Relaxed structures: Pm-3n Nb3Sn(110) on Cmcm NiB(010)

2 cells of Nb3Sn(110) on 9 of NiB(010), with [1-1-1] along [001]; the film is strained by +1.0% and −3.1% in the plane and +1.2% along its normal. The learned potential PET-MAD placed the film on the substrate, for up to three pairs of terminations. DFT then relaxed up to 6 Å on each side of the interface, with the rest of the substrate held and the rest of the film rigid, and the same atoms of each slab alone.

The interface (54 B, 48 Nb, 54 Ni and 16 Sn atoms), relaxed in r2SCAN+rVV10:
172
Lattice="0 8.877 0 -8.7238 -2.959 0 0 0 38.4" pbc="T T F"
Ni -8.722 -2.218 6.742
Ni -8.722 0.741 6.742
Ni -5.814 0.741 6.742
Ni -2.906 0.741 6.742
Ni -8.722 3.7 6.742
Ni -5.814 3.7 6.742
Ni -2.906 3.7 6.742
Ni -5.814 6.659 6.742
Ni -2.906 6.659 6.742
B -7.269 -0.739 7.152
B -4.362 -0.739 7.152
B -7.269 2.22 7.152
B -4.362 2.22 7.152
B -1.454 2.22 7.152
B -7.269 5.179 7.152
B -4.362 5.179 7.152
B -1.454 5.179 7.152
B -1.454 8.138 7.152
B -7.269 -2.218 8.18
B -7.269 0.741 8.18
B -4.361 0.741 8.18
B -1.453 0.741 8.18
B -7.269 3.7 8.18
B -4.361 3.7 8.18
B -1.453 3.7 8.18
B -4.361 6.659 8.18
B -1.453 6.659 8.18
Ni -5.817 -0.739 8.789
Ni -2.91 -0.739 8.789
Ni -5.817 2.22 8.789
Ni -2.91 2.22 8.789
Ni -0.002 2.22 8.789
Ni -5.817 5.179 8.789
Ni -2.91 5.179 8.789
Ni -0.002 5.179 8.789
Ni -0.002 8.138 8.789
Ni -7.272 -2.219 10.277
Ni -7.272 0.74 10.277
Ni -4.364 0.74 10.277
Ni -1.456 0.74 10.277
Ni -7.272 3.699 10.277
Ni -4.364 3.699 10.277
Ni -1.456 3.699 10.277
Ni -4.364 6.658 10.277
Ni -1.456 6.658 10.277
B -5.816 -0.74 10.839
B -2.908 -0.74 10.839
B -5.816 2.219 10.839
B -2.908 2.219 10.839
B 0 2.219 10.839
B -5.816 5.178 10.839
B -2.908 5.178 10.839
B 0 5.178 10.839
B 0 8.137 10.839
B -5.819 0.735 11.835
B -2.906 0.739 11.841
B -0.013 0.739 11.848
B -5.816 3.703 11.835
B -2.901 3.702 11.849
B -0.009 3.695 11.849
B -5.817 6.658 11.837
B -2.897 6.658 11.848
B -0.004 6.658 11.841
Ni -7.298 -0.746 12.415
Ni -4.346 -0.749 12.413
Ni -7.284 2.212 12.412
Ni -4.349 2.225 12.412
Ni -1.466 2.224 12.43
Ni -7.287 5.187 12.413
Ni -4.335 5.184 12.415
Ni -1.443 5.173 12.43
Ni -1.454 8.137 12.425
Ni -5.816 0.698 13.878
Ni -2.915 0.743 13.921
Ni -0.027 0.733 13.93
Ni -8.717 3.694 13.921
Ni -5.817 3.739 13.878
Ni -2.881 3.704 13.937
Ni -0.029 3.692 13.938
Ni -5.817 6.657 13.884
Ni -2.882 6.663 13.93
B -7.303 -0.762 14.477
B -4.359 -0.752 14.503
B -7.284 2.206 14.464
B -4.349 2.231 14.463
B -7.274 5.189 14.504
B -4.33 5.198 14.477
B -1.455 8.136 14.547
B -1.517 2.235 14.566
B -1.392 5.161 14.567
B -7.299 -2.22 15.54
B -7.227 0.692 15.499
B -4.387 0.719 15.509
B -1.499 0.751 15.525
B -7.246 3.717 15.509
B -4.406 3.744 15.499
B -1.41 6.645 15.525
B -4.334 6.657 15.541
B -1.455 3.698 15.669
Ni -5.816 2.218 15.829
Ni -5.883 -0.864 15.992
Ni -8.721 -0.716 16.038
Ni -2.912 5.152 16.038
Ni -5.751 5.3 15.992
Ni -2.972 -0.762 16.078
Ni -8.551 2.137 16.117
Ni -3.08 2.298 16.114
Ni -8.662 5.198 16.079
Nb -5.072 0.696 17.806
Nb -1.644 0.818 17.814
Nb -6.562 3.739 17.806
Nb -1.268 6.576 17.814
Nb -1.458 3.697 18.165
Nb -5.82 6.656 18.436
Nb -7.853 -0.677 18.464
Nb -3.786 5.114 18.462
Nb -3.094 -0.702 19.445
Nb -7.543 2.158 19.432
Nb -4.096 2.278 19.434
Nb -8.543 5.136 19.443
Sn -5.803 -0.012 20.48
Sn -1.389 1.557 20.486
Sn -5.835 4.447 20.48
Sn -1.525 5.837 20.486
Nb -7.477 -2.232 21.397
Nb -8.456 0.768 21.399
Nb -3.181 3.668 21.398
Nb -4.16 6.667 21.396
Nb -3.613 0.731 22.286
Nb -8.024 3.704 22.286
Nb -5.819 2.217 22.402
Nb -1.457 8.136 22.387
Nb -6.34 -0.739 23.261
Nb -0.935 2.217 23.259
Nb -5.297 5.176 23.259
Nb -1.978 5.179 23.261
Sn -8 1.478 24.221
Sn -3.639 2.956 24.22
Sn -8.001 5.915 24.22
Sn -3.639 7.396 24.221
Nb -5.297 0.739 25.183
Nb -1.979 0.739 25.181
Nb -6.341 3.698 25.181
Nb -0.935 6.657 25.183
Nb -8.003 -0.742 26.139
Nb -1.46 3.697 26.087
Nb -3.641 5.176 26.139
Nb -5.822 6.656 26.087
Nb -3.124 -0.748 27.065
Nb -7.486 2.212 27.065
Nb -4.155 2.227 27.067
Nb -8.517 5.186 27.067
Sn -5.818 0.005 27.978
Sn -1.46 1.47 27.977
Sn -5.822 4.429 27.977
Sn -1.456 5.923 27.978
Nb -7.435 -2.167 28.974
Nb -8.569 0.689 28.973
Nb -3.073 3.751 28.974
Nb -4.207 6.607 28.973
Nb -3.64 0.739 29.825
Nb -8.002 3.698 29.825
Nb -5.822 2.219 29.891
Nb -1.46 8.137 29.891
Nb -6.291 -0.662 30.822
Nb -0.992 2.146 30.819
Nb -5.354 5.105 30.819
Nb -1.929 5.256 30.822
Sn -8.015 1.477 31.749
Sn -3.627 2.962 31.747
Sn -7.989 5.921 31.747
Sn -3.653 7.394 31.749

The strained slab of Pm-3n Nb3Sn(110) alone (48 Nb and 16 Sn atoms), relaxed in r2SCAN+rVV10:
64
Lattice="0 8.877 0 -8.7238 -2.959 0 0 0 28" pbc="T T F"
Nb -5.421 0.534 6.994
Nb -1.863 0.928 6.993
Nb -6.224 3.886 6.993
Nb -1.059 6.452 6.994
Nb -8.007 -0.743 7.933
Nb -1.467 3.692 7.884
Nb -3.646 5.175 7.933
Nb -5.829 6.651 7.884
Nb -3.091 -0.721 8.471
Nb -7.453 2.239 8.471
Nb -4.199 2.188 8.471
Nb -8.561 5.147 8.471
Sn -5.802 0.025 9.736
Sn -1.489 1.442 9.736
Sn -5.851 4.401 9.736
Sn -1.44 5.943 9.736
Nb -7.477 -2.2 10.62
Nb -8.538 0.708 10.62
Nb -3.115 3.718 10.62
Nb -4.176 6.626 10.62
Nb -3.646 0.734 11.53
Nb -8.008 3.693 11.53
Nb -5.827 2.213 11.629
Nb -1.465 8.131 11.629
Nb -6.348 -0.743 12.492
Nb -0.943 2.212 12.49
Nb -5.305 5.171 12.49
Nb -1.987 5.175 12.492
Sn -8.009 1.473 13.452
Sn -3.647 2.952 13.452
Sn -8.009 5.911 13.452
Sn -3.647 7.391 13.452
Nb -5.305 0.734 14.414
Nb -1.987 0.735 14.412
Nb -6.349 3.694 14.412
Nb -0.943 6.652 14.414
Nb -1.468 3.693 15.319
Nb -5.83 6.652 15.319
Nb -8.011 -0.746 15.37
Nb -3.649 5.172 15.37
Nb -3.132 -0.752 16.297
Nb -7.494 2.207 16.297
Nb -4.163 2.222 16.298
Nb -8.525 5.181 16.298
Sn -5.826 0.001 17.209
Sn -1.469 1.466 17.209
Sn -5.831 4.425 17.209
Sn -1.464 5.919 17.209
Nb -7.443 -2.172 18.205
Nb -8.577 0.685 18.204
Nb -3.081 3.746 18.205
Nb -4.215 6.603 18.204
Nb -3.648 0.734 19.056
Nb -5.83 2.214 19.123
Nb -8.01 3.693 19.056
Nb -1.468 8.132 19.123
Nb -6.3 -0.666 20.053
Nb -1 2.142 20.051
Nb -5.362 5.101 20.051
Nb -1.938 5.252 20.053
Sn -8.024 1.472 20.98
Sn -3.636 2.957 20.978
Sn -7.998 5.916 20.978
Sn -3.662 7.39 20.98

The interface (54 B, 48 Nb, 54 Ni and 16 Sn atoms), relaxed in r2SCAN+rVV10:
172
Lattice="0 8.877 0 -8.7238 -2.959 0 0 0 40.32" pbc="T T F"
Ni -8.722 -2.218 7.431
Ni -8.722 0.741 7.431
Ni -5.814 0.741 7.431
Ni -2.906 0.741 7.431
Ni -8.722 3.7 7.431
Ni -5.814 3.7 7.431
Ni -2.906 3.7 7.431
Ni -5.814 6.659 7.431
Ni -2.906 6.659 7.431
B -7.269 -0.739 7.842
B -4.362 -0.739 7.842
B -7.269 2.22 7.842
B -4.362 2.22 7.842
B -1.454 2.22 7.842
B -7.269 5.179 7.842
B -4.362 5.179 7.842
B -1.454 5.179 7.842
B -1.454 8.138 7.842
B -7.269 -2.218 8.87
B -7.269 0.741 8.87
B -4.361 0.741 8.87
B -1.453 0.741 8.87
B -7.269 3.7 8.87
B -4.361 3.7 8.87
B -1.453 3.7 8.87
B -4.361 6.659 8.87
B -1.453 6.659 8.87
Ni -5.817 -0.739 9.479
Ni -2.91 -0.739 9.479
Ni -5.817 2.22 9.479
Ni -2.91 2.22 9.479
Ni -0.002 2.22 9.479
Ni -5.817 5.179 9.479
Ni -2.91 5.179 9.479
Ni -0.002 5.179 9.479
Ni -0.002 8.138 9.479
Ni -7.272 -2.219 10.966
Ni -7.272 0.74 10.966
Ni -4.364 0.74 10.966
Ni -1.456 0.74 10.966
Ni -7.272 3.699 10.966
Ni -4.364 3.699 10.966
Ni -1.456 3.699 10.966
Ni -4.364 6.658 10.966
Ni -1.456 6.658 10.966
B -5.816 -0.74 11.528
B -2.908 -0.74 11.528
B -5.816 2.219 11.528
B -2.908 2.219 11.528
B 0 2.219 11.528
B -5.816 5.178 11.528
B -2.908 5.178 11.528
B 0 5.178 11.528
B 0 8.137 11.528
B -5.814 0.741 12.53
B -2.905 0.737 12.539
B -0.007 0.736 12.536
B -5.814 3.697 12.528
B -2.906 3.7 12.531
B -0.004 3.701 12.527
B -5.82 6.661 12.527
B -2.91 6.661 12.532
B -0.001 6.658 12.534
Ni -7.28 -0.741 13.102
Ni -4.358 -0.733 13.105
Ni -7.267 2.218 13.108
Ni -4.348 2.22 13.107
Ni -1.457 2.21 13.104
Ni -7.277 5.183 13.105
Ni -4.364 5.179 13.098
Ni -1.454 5.186 13.109
Ni -1.455 8.136 13.123
Ni -5.786 0.747 14.588
Ni -2.887 0.748 14.628
Ni -0.018 0.726 14.626
Ni -8.698 3.713 14.614
Ni -5.803 3.711 14.6
Ni -2.9 3.673 14.604
Ni -0.034 3.693 14.593
Ni -5.833 6.662 14.591
Ni -2.938 6.67 14.6
B -7.294 -0.754 15.18
B -4.388 -0.722 15.175
B -7.253 2.247 15.189
B -4.328 2.218 15.193
B -1.456 2.2 15.213
B -7.278 5.179 15.206
B -4.39 5.186 15.159
B -1.441 5.158 15.187
B -1.452 8.149 15.254
B -7.288 0.753 16.06
B -1.475 6.644 16.093
B -7.289 -2.208 16.229
B -7.199 3.688 16.228
B -4.369 3.694 16.221
B -1.455 3.712 16.244
B -4.419 6.684 16.192
B -1.417 0.695 16.322
B -4.337 0.754 16.25
Ni -2.968 5.167 16.643
Ni -5.833 -0.65 16.727
Ni -5.737 2.161 16.719
Ni -0.018 2.226 16.719
Ni -5.816 5.24 16.713
Ni -3.039 -0.715 16.763
Ni -2.881 2.183 16.786
Ni -8.699 2.28 16.771
Ni -8.662 5.045 16.839
Sn -2.094 6.575 18.511
Sn -7.122 0.914 18.566
Nb -7.664 -2.163 18.689
Nb -6.56 3.749 18.718
Nb -1.19 3.669 18.683
Nb -3.992 3.799 18.709
Nb -4.877 6.718 18.73
Nb -1.626 0.568 18.763
Nb -4.338 0.963 19.059
Nb -8.662 3.927 20.018
Nb -7.051 -0.68 20.808
Nb -1.779 2.483 20.79
Nb -5.986 5.456 20.829
Nb -2.781 5.235 20.856
Sn -4.263 -1.198 21.508
Sn -4.56 3.018 21.526
Sn -0.096 0.237 21.658
Sn -0.007 4.557 21.666
Nb -2.757 0.971 22.616
Nb -7.132 3.895 22.573
Nb -1.672 6.805 22.627
Nb -6.079 0.809 22.658
Nb -6.522 -2.066 23.483
Nb -2.275 3.843 23.496
Nb -0.047 2.378 23.603
Nb -4.396 5.334 23.58
Nb -3.892 -0.598 24.466
Nb -8.254 2.362 24.466
Nb -4.935 2.365 24.468
Nb -0.574 8.283 24.468
Sn -6.596 0.142 25.428
Sn -2.233 1.622 25.429
Sn -6.595 4.582 25.429
Sn -2.234 6.06 25.428
Nb -8.254 -2.075 26.391
Nb -3.892 3.843 26.391
Nb -0.574 3.843 26.389
Nb -4.936 6.802 26.389
Nb -2.236 -0.597 27.347
Nb -4.417 0.883 27.295
Nb -6.598 2.362 27.347
Nb -0.055 6.801 27.295
Nb -7.102 -0.579 28.295
Nb -1.716 2.364 28.276
Nb -6.078 5.323 28.276
Nb -2.74 5.339 28.295
Sn -4.412 -1.342 29.155
Sn -0.06 0.141 29.165
Sn -4.422 3.1 29.165
Sn -0.051 4.576 29.155
Nb -2.805 0.842 30.198
Nb -7.167 3.801 30.198
Nb -6.032 0.92 30.314
Nb -1.67 6.838 30.314
Nb -6.603 -2.069 31.007
Nb -2.241 3.849 31.007
Nb -0.093 2.351 31.053
Nb -4.455 5.31 31.053
Nb -3.873 -0.653 31.912
Nb -8.235 2.306 31.912
Nb -4.84 2.496 31.976
Nb -0.478 8.414 31.976
Sn -2.246 1.622 32.984
Sn -6.608 4.581 32.984

The strained slab of Pm-3n Nb3Sn(110) alone (48 Nb and 16 Sn atoms), relaxed in r2SCAN+rVV10:
64
Lattice="0 8.877 0 -8.7238 -2.959 0 0 0 28.8" pbc="T T F"
Sn -6.536 0.194 6.844
Sn -2.172 6.114 6.846
Nb -0.362 4.076 7.82
Nb -4.724 7.035 7.818
Nb -8.094 -2.125 7.893
Nb -3.745 3.803 7.894
Nb -2.281 -0.486 8.809
Nb -4.467 0.914 8.796
Nb -6.642 2.472 8.81
Nb -0.103 6.833 8.795
Nb -1.707 2.465 9.515
Nb -6.065 5.423 9.514
Nb -7.149 -0.599 9.622
Nb -2.785 5.318 9.622
Sn -0.065 0.202 10.647
Sn -4.427 3.16 10.648
Sn -4.426 -1.313 10.65
Sn -0.064 4.605 10.651
Nb -2.76 0.93 11.537
Nb -7.122 3.89 11.538
Nb -6.086 0.933 11.558
Nb -1.724 6.852 11.557
Nb -6.603 -2.046 12.456
Nb -2.242 3.872 12.456
Nb -0.085 2.396 12.558
Nb -4.447 5.356 12.559
Nb -3.915 -0.569 13.433
Nb -8.277 2.39 13.433
Nb -4.958 2.393 13.435
Nb -0.596 8.311 13.435
Sn -6.619 0.171 14.395
Sn -2.256 1.651 14.395
Sn -6.618 4.61 14.395
Sn -2.257 6.089 14.395
Nb -8.276 -2.047 15.357
Nb -3.914 3.871 15.357
Nb -0.597 3.872 15.355
Nb -4.959 6.831 15.355
Nb -2.259 -0.568 16.313
Nb -4.439 0.912 16.262
Nb -6.62 2.391 16.313
Nb -0.077 6.83 16.262
Nb -1.739 2.393 17.243
Nb -6.101 5.352 17.243
Nb -7.125 -0.55 17.262
Nb -2.763 5.368 17.262
Sn -4.435 -1.313 18.122
Sn -0.083 0.169 18.132
Sn -4.445 3.128 18.132
Sn -0.073 4.605 18.122
Nb -2.828 0.87 19.164
Nb -7.19 3.829 19.164
Nb -6.055 0.949 19.28
Nb -1.693 6.866 19.28
Nb -6.625 -2.041 19.973
Nb -0.115 2.38 20.02
Nb -2.264 3.877 19.973
Nb -4.477 5.339 20.02
Nb -3.896 -0.625 20.879
Nb -8.258 2.334 20.879
Nb -4.863 2.525 20.943
Nb -0.501 8.443 20.943
Sn -2.269 1.65 21.95
Sn -6.631 4.609 21.95
